Relaxed crystal structures

La7YAl8O24 (Pm-3m), relaxed in HSE06:
{"group": "Pm-3m", "cell": {"a": 7.529}, "sites": [["La", "1a", 0, 0, 0], ["La", "3c", 0, 0.5, 0.5], ["La", "3d", 0.5, 0, 0], ["Y", "1b", 0.5, 0.5, 0.5], ["Al", "8g", 0.2514, 0.2514, 0.2514], ["O", "12i", 0, 0.2506, 0.2506], ["O", "12j", 0.5, 0.2529, 0.2529]]}

La7YO12 (P3m1), relaxed in HSE06:
{"group": "P3m1", "cell": {"a": 7.781, "c": 6.099}, "sites": [["Y", "1c", "2/3", "1/3", 0.2618], ["La", "3d", 0.165, 0.835, 0.2481], ["La", "1b", "1/3", "2/3", 0.751], ["La", "3d", 0.8301, 0.1699, 0.7574], ["O", "1c", "2/3", "1/3", 0.6331], ["O", "3d", 0.1662, 0.8338, 0.645], ["O", "1b", "1/3", "2/3", 0.3498], ["O", "3d", 0.8271, 0.1729, 0.3498], ["O", "1a", 0, 0, 0.0137], ["O", "3d", 0.5055, 0.4945, -0.0049]]}

LaYAl2O6 (Pmn21), relaxed in HSE06:
{"group": "Pmn2_1", "cell": {"a": 7.478, "b": 5.33, "c": 5.286}, "sites": [["Y", "2a", 0, 0.7932, 0.994], ["La", "2a", 0, 0.2694, 0.5087], ["Al", "4b", 0.2497, 0.7467, 0.5056], ["O", "2a", 0, 0.231, 0.0601], ["O", "2a", 0, 0.7416, 0.4244], ["O", "4b", 0.2184, 0.0203, 0.7362], ["O", "4b", 0.2088, 0.5366, 0.793]]}

La8YGa7O24 (R-3), relaxed in HSE06:
{"group": "R-3", "cell": {"a": 11.176, "c": 13.502}, "sites": [["La", "6c", 0, 0, 0.2527], ["La", "18f", 0.3226, 0.1599, 0.4161], ["Y", "3a", 0, 0, 0], ["Ga", "3b", 0, 0, 0.5], ["Ga", "9e", 0.5, 0, 0], ["Ga", "9d", 0.5, 0, 0.5], ["O", "18f", 0.1782, 0.1358, 0.0892], ["O", "18f", 0.0105, 0.2188, 0.2423], ["O", "18f", -0.0094, 0.7102, 0.2625], ["O", "18f", 0.8335, 0.9378, 0.4178]]}

YAc8Sc7O24 (P-1), relaxed in r2SCAN:
{"group": "P-1", "cell": {"a": 8.284, "b": 8.268, "c": 8.281, "alpha": 89.97, "beta": 90.42, "gamma": 89.93}, "sites": [["Ac", "2i", 0.2685, 0.253, 0.2308], ["Ac", "2i", 0.758, 0.2521, 0.7272], ["Ac", "2i", 0.2714, 0.2517, 0.7338], ["Ac", "2i", 0.7691, 0.2542, 0.2411], ["Y", "1a", 0, 0, 0], ["Sc", "1b", 0, 0, 0.5], ["Sc", "1c", 0, 0.5, 0], ["Sc", "1d", 0.5, 0, 0], ["Sc", "1e", 0.5, 0.5, 0], ["Sc", "1f", 0.5, 0, 0.5], ["Sc", "1g", 0, 0.5, 0.5], ["Sc", "1h", 0.5, 0.5, 0.5], ["O", "2i", 0.5361, 0.2509, 0.0481], ["O", "2i", 0.0234, 0.2508, 0.5569], ["O", "2i", 0.4573, 0.2506, 0.4731], ["O", "2i", 0.9361, 0.2589, 0.9673], ["O", "2i", 0.2587, 0.053, 0.959], ["O", "2i", 0.7496, 0.0382, 0.4581], ["O", "2i", 0.542, 0.0383, 0.749], ["O", "2i", 0.0425, 0.0524, 0.2585], ["O", "2i", 0.2512, 0.4496, 0.9666], ["O", "2i", 0.7501, 0.463, 0.467], ["O", "2i", 0.5336, 0.462, 0.7493], ["O", "2i", 0.032, 0.4518, 0.2503]]}

Nd3YAl4O12 (R-3c), relaxed in HSE06:
{"group": "R-3c", "cell": {"a": 10.619, "c": 12.823}, "sites": [["Y", "6a", 0, 0, 0.25], ["Nd", "18e", 0.5003, 0, 0.25], ["Al", "6b", 0, 0, 0], ["Al", "18d", 0.5, 0, 0], ["O", "18e", 0.2175, 0, 0.25], ["O", "18e", 0.7221, 0, 0.25], ["O", "36f", 0.2233, 0.5004, 0.2506]]}

YAcO3 (Pnma), relaxed in HSE06:
{"group": "Pnma", "cell": {"a": 6.161, "b": 8.608, "c": 5.991}, "sites": [["Ac", "4c", 0.0475, 0.25, 0.9854], ["Y", "4b", 0, 0, 0.5], ["O", "4c", 0.4511, 0.25, 0.1152], ["O", "8d", 0.2997, 0.0623, 0.6994]]}

Tl3YO6 (Ia-3), relaxed in r2SCAN:
{"group": "Ia-3", "cell": {"a": 10.631}, "sites": [["Y", "8b", 0.25, 0.25, 0.25], ["Tl", "24d", 0.9664, 0, 0.25], ["O", "48e", 0.3869, 0.1572, 0.3855]]}

La7YGa8O24 (R32), relaxed in HSE06:
{"group": "R32", "cell": {"a": 11.03, "c": 13.272}, "sites": [["Y", "3a", 0, 0, 0], ["La", "9d", 0.501, 0, 0], ["La", "3b", 0, 0, 0.5], ["La", "9e", 0.5009, 0, 0.5], ["Ga", "6c", 0, 0, 0.2488], ["Ga", "18f", 0.5011, 0.0023, 0.2504], ["O", "9d", 0.2072, 0, 0], ["O", "9d", 0.7158, 0, 0], ["O", "18f", 0.2166, 0.4988, -0.0004], ["O", "9e", 0.7819, 0, 0.5], ["O", "9e", 0.2836, 0, 0.5], ["O", "18f", 0.7819, 0.4981, 0.4984]]}

La7YGa8O24 (Pm), relaxed in HSE06:
{"group": "Pm", "cell": {"a": 7.761, "b": 7.759, "c": 7.782, "beta": 90.4}, "sites": [["Y", "1a", 0.2683, 0, 0.2141], ["La", "1a", 0.7636, 0, 0.733], ["La", "1a", 0.2662, 0, 0.736], ["La", "1a", 0.773, 0, 0.2385], ["La", "1b", 0.739, 0.5, 0.7651], ["La", "1b", 0.2386, 0.5, 0.2715], ["La", "1b", 0.7262, 0.5, 0.2615], ["La", "1b", 0.2319, 0.5, 0.7626], ["Ga", "2c", 0.0024, 0.2491, 0.0023], ["Ga", "2c", 0.5006, 0.2488, 0], ["Ga", "2c", 0.0019, 0.2482, 0.4983], ["Ga", "2c", 0.4965, 0.2469, 0.4972], ["O", "1a", 0.5249, 0, 0.0485], ["O", "1a", 0.0229, 0, 0.5495], ["O", "1a", 0.4422, 0, 0.4573], ["O", "1a", 0.9591, 0, 0.9685], ["O", "1b", 0.474, 0.5, 0.9576], ["O", "1b", 0.9685, 0.5, 0.4533], ["O", "1b", 0.5402, 0.5, 0.5279], ["O", "1b", 0.0425, 0.5, 0.0338], ["O", "2c", 0.2516, 0.2059, 0.9732], ["O", "2c", 0.7494, 0.2117, 0.4673], ["O", "2c", 0.5299, 0.2088, 0.7482], ["O", "2c", 0.0441, 0.2, 0.2511], ["O", "2c", 0.7512, 0.285, 0.0334], ["O", "2c", 0.2485, 0.2914, 0.5358], ["O", "2c", 0.4659, 0.2874, 0.2494], ["O", "2c", 0.97, 0.2905, 0.7514]]}
